Relaxed structures: R-3m As(0001) on P63/m Nb3Se4(10-10)

11 cells of As(0001) on 4 of Nb3Se4(10-10), with [41-50] along [1-210]; the film is strained by +4.5% and −1.0% in the plane and −3.3% along its normal. The learned potential PET-MAD placed the film on the substrate, for up to three pairs of terminations. DFT then relaxed up to 6 Å on each side of the interface, with the rest of the substrate held and the rest of the film rigid, and the same atoms of each slab alone.

The interface (As88Nb48Se64), relaxed in r2SCAN+rVV10:
200
Lattice="0 10.063 0 -13.8785 0 0 0 0 43.2" pbc="T T F"
Se -13.009 1.86 6.79
Se -9.54 1.86 6.79
Se -6.07 1.86 6.79
Se -2.6 1.86 6.79
Se -11.273 4.972 7.114
Se -7.804 4.972 7.114
Se -4.334 4.972 7.114
Se -0.865 4.972 7.114
Se -11.274 8.7 7.313
Se -7.804 8.7 7.313
Se -4.335 8.7 7.313
Se -0.865 8.7 7.313
Nb -13.008 6.86 7.867
Nb -9.538 6.86 7.867
Nb -6.068 6.86 7.867
Nb -2.599 6.86 7.867
Nb -11.275 1.245 8.581
Nb -7.805 1.245 8.581
Nb -4.336 1.245 8.581
Nb -0.866 1.245 8.581
Nb -13.012 3.576 8.72
Nb -9.543 3.576 8.72
Nb -6.073 3.576 8.72
Nb -2.603 3.576 8.72
Nb -11.275 7.922 9.837
Nb -7.806 7.922 9.837
Nb -4.336 7.922 9.837
Nb -0.867 7.922 9.837
Se -13.01 6.017 10.249
Se -9.54 6.017 10.249
Se -6.07 6.017 10.249
Se -2.601 6.017 10.249
Se -13.009 9.981 10.163
Se -9.54 9.981 10.163
Se -6.07 9.981 10.163
Se -2.601 9.981 10.163
Se -11.277 2.945 10.537
Se -7.807 2.945 10.537
Se -4.338 2.945 10.537
Se -0.868 2.945 10.537
Nb -11.276 0.666 12.138
Nb -7.807 0.666 12.138
Nb -4.337 0.666 12.138
Nb -0.867 0.666 12.138
Se -11.276 8.146 12.543
Se -7.807 8.146 12.543
Se -4.337 8.146 12.543
Se -0.867 8.146 12.543
Se -13.011 1.917 13.588
Se -9.541 1.917 13.588
Se -6.072 1.917 13.588
Se -2.602 1.917 13.588
Nb -13.011 9.397 13.993
Nb -9.541 9.397 13.993
Nb -6.072 9.397 13.993
Nb -2.602 9.397 13.993
Se -13.011 7.041 15.502
Se -9.541 7.041 15.502
Se -6.072 7.041 15.502
Se -2.602 7.041 15.502
Se -11.276 0 15.971
Se -7.807 0 15.971
Se -4.337 0 15.971
Se -0.867 0 15.971
Se -11.276 3.927 16.024
Se -7.807 3.927 16.024
Se -4.337 3.927 16.024
Se -0.867 3.927 16.024
Nb -13.011 2.046 16.383
Nb -9.541 2.046 16.383
Nb -6.072 2.046 16.383
Nb -2.602 2.046 16.383
Nb -11.276 6.411 17.31
Nb -7.807 6.411 17.31
Nb -4.337 6.411 17.31
Nb -0.867 6.411 17.31
Nb -13.019 8.687 17.52
Nb -9.543 8.689 17.517
Nb -6.06 8.688 17.521
Nb -2.6 8.683 17.528
Nb -11.27 2.986 18.468
Nb -7.813 2.99 18.468
Nb -4.343 2.982 18.474
Nb -0.859 2.977 18.468
Se -13.005 1.103 18.823
Se -9.542 1.105 18.822
Se -6.077 1.106 18.824
Se -2.602 1.101 18.821
Se -9.544 5.031 18.845
Se -13.002 5.007 18.861
Se -6.075 5.019 18.874
Se -2.593 5.004 18.864
Se -4.333 8.042 19.335
Se -0.859 8.041 19.334
Se -11.281 8.062 19.321
Se -7.803 8.069 19.317
Nb -0.825 5.64 20.812
Nb -11.266 5.714 20.786
Nb -7.855 5.741 20.775
Nb -4.314 5.655 20.797
Se -7.864 3.171 21.322
Se -4.393 3.069 21.358
Se -0.828 3.066 21.369
Se -11.225 3.162 21.367
Se -13.013 6.945 22.204
Se -6.037 6.949 22.185
Se -2.565 6.927 22.155
Se -9.538 7.114 22.159
Nb -2.608 4.412 22.664
Nb -9.534 4.624 22.723
Nb -12.954 4.425 22.761
Nb -6.16 4.374 22.771
As -6.372 0.215 24.283
As -10.166 9.485 24.465
As -2.588 1.364 24.639
As -9.079 2.873 24.614
As -11.336 5.695 24.633
As -7.421 6.203 24.559
As -12.709 2.212 24.667
As -4.368 4.653 24.661
As -0.058 8.664 24.651
As -3.779 7.87 24.828
As -1.226 4.999 24.863
As -6.676 2.596 24.974
As -8.008 8.854 25.614
As -11.75 8.008 25.794
As -0.519 0.721 25.941
As -10.647 1.419 25.903
As -9.261 4.986 25.897
As -4.389 10.037 25.865
As -12.978 4.285 25.994
As -2.847 3.38 26.093
As -5.286 6.375 26.124
As -1.632 7.258 26.058
As -8.336 1.051 28.147
As -4.535 2.025 28.149
As -12.125 0.153 28.163
As -0.758 2.909 28.201
As -10.856 3.821 28.189
As -7.068 4.732 28.171
As -3.324 5.665 28.19
As -13.401 6.566 28.193
As -9.593 7.486 28.166
As -5.823 8.416 28.186
As -2.023 9.315 28.172
As -6.232 0.481 29.433
As -2.447 1.396 29.433
As -12.541 2.311 29.433
As -8.756 3.226 29.433
As -4.971 4.141 29.433
As -1.186 5.056 29.433
As -11.279 5.97 29.433
As -7.494 6.885 29.433
As -3.709 7.8 29.433
As -13.803 8.715 29.433
As -10.018 9.63 29.433
As -0.341 0.785 31.633
As -10.434 1.7 31.633
As -6.649 2.615 31.633
As -2.864 3.53 31.633
As -12.957 4.445 31.633
As -9.172 5.359 31.633
As -5.387 6.274 31.633
As -1.602 7.189 31.633
As -11.696 8.104 31.633
As -7.911 9.019 31.633
As -4.126 9.934 31.633
As -12.108 0.188 32.884
As -8.323 1.103 32.884
As -4.538 2.018 32.884
As -0.753 2.932 32.884
As -10.847 3.847 32.884
As -7.062 4.762 32.884
As -3.276 5.677 32.884
As -13.37 6.592 32.884
As -9.585 7.506 32.884
As -5.8 8.421 32.884
As -2.015 9.336 32.884
As -6.167 0.553 35.109
As -2.382 1.468 35.109
As -12.476 2.383 35.109
As -8.691 3.298 35.109
As -4.905 4.212 35.109
As -1.12 5.127 35.109
As -11.214 6.042 35.109
As -7.429 6.957 35.109
As -3.644 7.872 35.109
As -13.737 8.786 35.109
As -9.952 9.701 35.109
As -0.272 0.869 36.379
As -10.366 1.784 36.379
As -6.58 2.699 36.379
As -2.795 3.614 36.379
As -12.889 4.529 36.379
As -9.104 5.443 36.379
As -5.319 6.358 36.379
As -1.534 7.273 36.379
As -11.627 8.188 36.379
As -7.842 9.103 36.379
As -4.057 10.018 36.379

The strained slab of R-3m As(0001) alone (As88), relaxed in r2SCAN+rVV10:
88
Lattice="0 10.063 0 -13.8785 0 0 0 0 25.6" pbc="T T F"
As -6.274 0.36 6.922
As -2.489 1.276 6.921
As -12.585 2.19 6.921
As -8.797 3.104 6.923
As -5.013 4.02 6.92
As -1.228 4.935 6.922
As -11.322 5.849 6.922
As -7.536 6.765 6.921
As -3.752 7.679 6.921
As -13.844 8.594 6.92
As -10.06 9.51 6.922
As -0.392 0.667 8.197
As -10.487 1.584 8.196
As -6.699 2.497 8.196
As -2.916 3.412 8.196
As -13.009 4.327 8.196
As -9.223 5.242 8.196
As -5.439 6.156 8.195
As -1.653 7.072 8.195
As -11.747 7.986 8.196
As -7.963 8.901 8.196
As -4.176 9.816 8.196
As -12.087 0.144 10.441
As -8.302 1.06 10.44
As -4.517 1.974 10.441
As -0.732 2.889 10.441
As -10.826 3.804 10.441
As -7.04 4.719 10.44
As -3.255 5.633 10.44
As -13.349 6.548 10.441
As -9.564 7.463 10.441
As -5.779 8.378 10.44
As -1.994 9.293 10.441
As -6.202 0.454 11.691
As -2.417 1.368 11.691
As -12.511 2.283 11.691
As -8.725 3.198 11.691
As -4.94 4.113 11.691
As -1.155 5.028 11.691
As -11.249 5.942 11.691
As -7.464 6.857 11.691
As -3.679 7.772 11.691
As -13.772 8.687 11.691
As -9.987 9.602 11.691
As -0.31 0.758 13.891
As -10.404 1.673 13.891
As -6.619 2.587 13.891
As -2.834 3.502 13.891
As -12.927 4.417 13.891
As -9.142 5.332 13.891
As -5.357 6.247 13.891
As -1.572 7.161 13.891
As -11.665 8.076 13.891
As -7.88 8.991 13.891
As -4.095 9.906 13.891
As -12.078 0.16 15.142
As -8.293 1.075 15.142
As -4.508 1.99 15.142
As -0.723 2.904 15.142
As -10.816 3.819 15.142
As -7.031 4.734 15.142
As -3.246 5.649 15.142
As -13.34 6.564 15.142
As -9.555 7.479 15.142
As -5.769 8.393 15.142
As -1.984 9.308 15.142
As -6.137 0.525 17.367
As -2.352 1.44 17.367
As -12.445 2.355 17.367
As -8.66 3.27 17.367
As -4.875 4.185 17.367
As -1.09 5.099 17.367
As -11.183 6.014 17.367
As -7.398 6.929 17.367
As -3.613 7.844 17.367
As -13.707 8.759 17.367
As -9.922 9.674 17.367
As -0.242 0.842 18.637
As -10.335 1.756 18.637
As -6.55 2.671 18.637
As -2.765 3.586 18.637
As -12.858 4.501 18.637
As -9.073 5.416 18.637
As -5.288 6.33 18.637
As -1.503 7.245 18.637
As -11.597 8.16 18.637
As -7.812 9.075 18.637
As -4.027 9.99 18.637

The interface (As88Nb48Se64), relaxed in r2SCAN+rVV10:
200
Lattice="0 10.063 0 -13.8785 0 0 0 0 43.2" pbc="T T F"
Nb -11.274 5.599 6.535
Nb -7.804 5.599 6.535
Nb -4.335 5.599 6.535
Nb -0.865 5.599 6.535
Se -11.271 3.124 6.687
Se -7.801 3.124 6.687
Se -4.332 3.124 6.687
Se -0.862 3.124 6.687
Se -13.012 7.002 7.815
Se -9.542 7.002 7.815
Se -6.073 7.002 7.815
Se -2.603 7.002 7.815
Nb -13.005 4.362 8.222
Nb -9.536 4.362 8.222
Nb -6.066 4.362 8.222
Nb -2.596 4.362 8.222
Se -13.011 2.028 9.738
Se -9.541 2.028 9.738
Se -6.071 2.028 9.738
Se -2.602 2.028 9.738
Se -11.274 5.046 10.215
Se -7.804 5.046 10.215
Se -4.335 5.046 10.215
Se -0.865 5.046 10.215
Se -11.277 8.973 10.281
Se -7.807 8.973 10.281
Se -4.337 8.973 10.281
Se -0.868 8.973 10.281
Nb -13.012 7.095 10.636
Nb -9.542 7.095 10.636
Nb -6.073 7.095 10.636
Nb -2.603 7.095 10.636
Nb -11.275 1.397 11.546
Nb -7.805 1.397 11.546
Nb -4.335 1.397 11.546
Nb -0.866 1.397 11.546
Nb -13.011 3.652 11.774
Nb -9.541 3.652 11.774
Nb -6.072 3.652 11.774
Nb -2.602 3.652 11.774
Nb -11.276 8.017 12.702
Nb -7.807 8.017 12.702
Nb -4.337 8.017 12.702
Nb -0.867 8.017 12.702
Se -13.011 0 13.114
Se -9.541 0 13.114
Se -6.072 0 13.114
Se -2.602 0 13.114
Se -13.011 6.136 13.06
Se -9.541 6.136 13.06
Se -6.072 6.136 13.06
Se -2.602 6.136 13.06
Se -11.276 3.022 13.583
Se -7.807 3.022 13.583
Se -4.337 3.022 13.583
Se -0.867 3.022 13.583
Nb -11.276 0.666 15.091
Nb -7.807 0.666 15.091
Nb -4.337 0.666 15.091
Nb -0.867 0.666 15.091
Se -11.276 8.146 15.496
Se -7.807 8.146 15.496
Se -4.337 8.146 15.496
Se -0.867 8.146 15.496
Se -13.011 1.917 16.541
Se -9.541 1.917 16.541
Se -6.072 1.917 16.541
Se -2.602 1.917 16.541
Nb -13.011 9.397 16.946
Nb -9.541 9.397 16.946
Nb -6.072 9.397 16.946
Nb -2.602 9.397 16.946
Se -13.027 7.107 18.531
Se -6.073 7.107 18.544
Se -2.611 7.106 18.521
Se -9.549 7.111 18.552
Se -11.273 0.071 18.917
Se -7.811 0.076 18.916
Se -4.343 0.085 18.909
Se -0.865 0.08 18.91
Se -11.285 4.029 18.855
Se -7.808 4.037 18.863
Se -4.336 4.024 18.893
Se -0.875 4.017 18.889
Nb -13.011 2.131 19.279
Nb -9.541 2.143 19.266
Nb -6.078 2.143 19.282
Nb -2.607 2.131 19.295
Nb -11.303 6.401 20.343
Nb -4.327 6.392 20.346
Nb -0.893 6.391 20.338
Nb -7.805 6.405 20.355
Nb -2.601 8.826 20.45
Nb -13.022 8.809 20.474
Nb -9.546 8.812 20.497
Nb -6.062 8.826 20.473
Nb -0.857 3.133 21.307
Nb -11.273 3.156 21.264
Nb -7.808 3.182 21.278
Nb -4.341 3.166 21.319
Se -12.985 1.278 21.785
Se -9.523 1.309 21.769
Se -6.08 1.31 21.779
Se -2.609 1.287 21.797
Se -13.034 5.067 21.943
Se -9.573 5.09 21.957
Se -6.077 5.093 21.976
Se -2.598 5.062 21.96
Se -4.325 8.144 22.228
Se -0.892 8.135 22.238
Se -11.294 8.129 22.257
Se -7.79 8.145 22.25
As -0.588 2.511 24.838
As -4.359 3.329 24.811
As -8.116 4.215 24.95
As -1.809 6.16 24.914
As -3.096 9.737 24.909
As -6.917 0.549 24.979
As -10.68 1.523 24.995
As -11.867 5.234 24.971
As -5.63 7.014 24.96
As -9.386 7.928 25.038
As -13.15 8.877 24.969
As -1.011 0.368 26.146
As -4.778 1.214 26.145
As -2.266 3.977 26.102
As -12.382 3.09 26.184
As -5.991 4.817 26.156
As -13.598 6.744 26.231
As -3.512 7.624 26.215
As -8.566 2.11 26.251
As -9.775 5.768 26.267
As -7.285 8.505 26.297
As -11.095 9.47 26.295
As -12.654 0.805 28.467
As -2.56 1.723 28.465
As -6.348 2.639 28.469
As -10.136 3.552 28.472
As -0.046 4.464 28.469
As -3.834 5.383 28.472
As -7.618 6.3 28.475
As -11.398 7.213 28.47
As -1.303 8.13 28.468
As -5.091 9.046 28.471
As -8.875 9.96 28.474
As -6.776 0.502 29.725
As -10.561 1.417 29.725
As -0.468 2.332 29.725
As -4.253 3.247 29.725
As -8.038 4.161 29.725
As -11.823 5.076 29.725
As -1.729 5.991 29.725
As -5.514 6.906 29.725
As -9.299 7.821 29.725
As -13.084 8.735 29.725
As -2.991 9.65 29.725
As -0.884 0.198 31.924
As -4.669 1.113 31.924
As -8.454 2.028 31.924
As -12.239 2.942 31.924
As -2.146 3.857 31.924
As -5.931 4.772 31.924
As -9.716 5.687 31.924
As -13.501 6.602 31.924
As -3.408 7.516 31.924
As -7.192 8.431 31.924
As -10.977 9.346 31.924
As -12.652 0.796 33.175
As -2.558 1.71 33.175
As -6.343 2.625 33.175
As -10.128 3.54 33.175
As -0.035 4.455 33.175
As -3.82 5.37 33.175
As -7.605 6.284 33.175
As -11.39 7.199 33.175
As -1.297 8.114 33.175
As -5.082 9.029 33.175
As -8.867 9.944 33.175
As -6.711 0.43 35.401
As -10.496 1.345 35.401
As -0.402 2.26 35.401
As -4.187 3.175 35.401
As -7.972 4.09 35.401
As -11.757 5.004 35.401
As -1.664 5.919 35.401
As -5.449 6.834 35.401
As -9.234 7.749 35.401
As -13.019 8.664 35.401
As -2.926 9.579 35.401
As -0.816 0.114 36.67
As -4.601 1.029 36.67
As -8.386 1.944 36.67
As -12.171 2.859 36.67
As -2.077 3.773 36.67
As -5.862 4.688 36.67
As -9.647 5.603 36.67
As -13.432 6.518 36.67
As -3.339 7.433 36.67
As -7.124 8.347 36.67
As -10.909 9.262 36.67
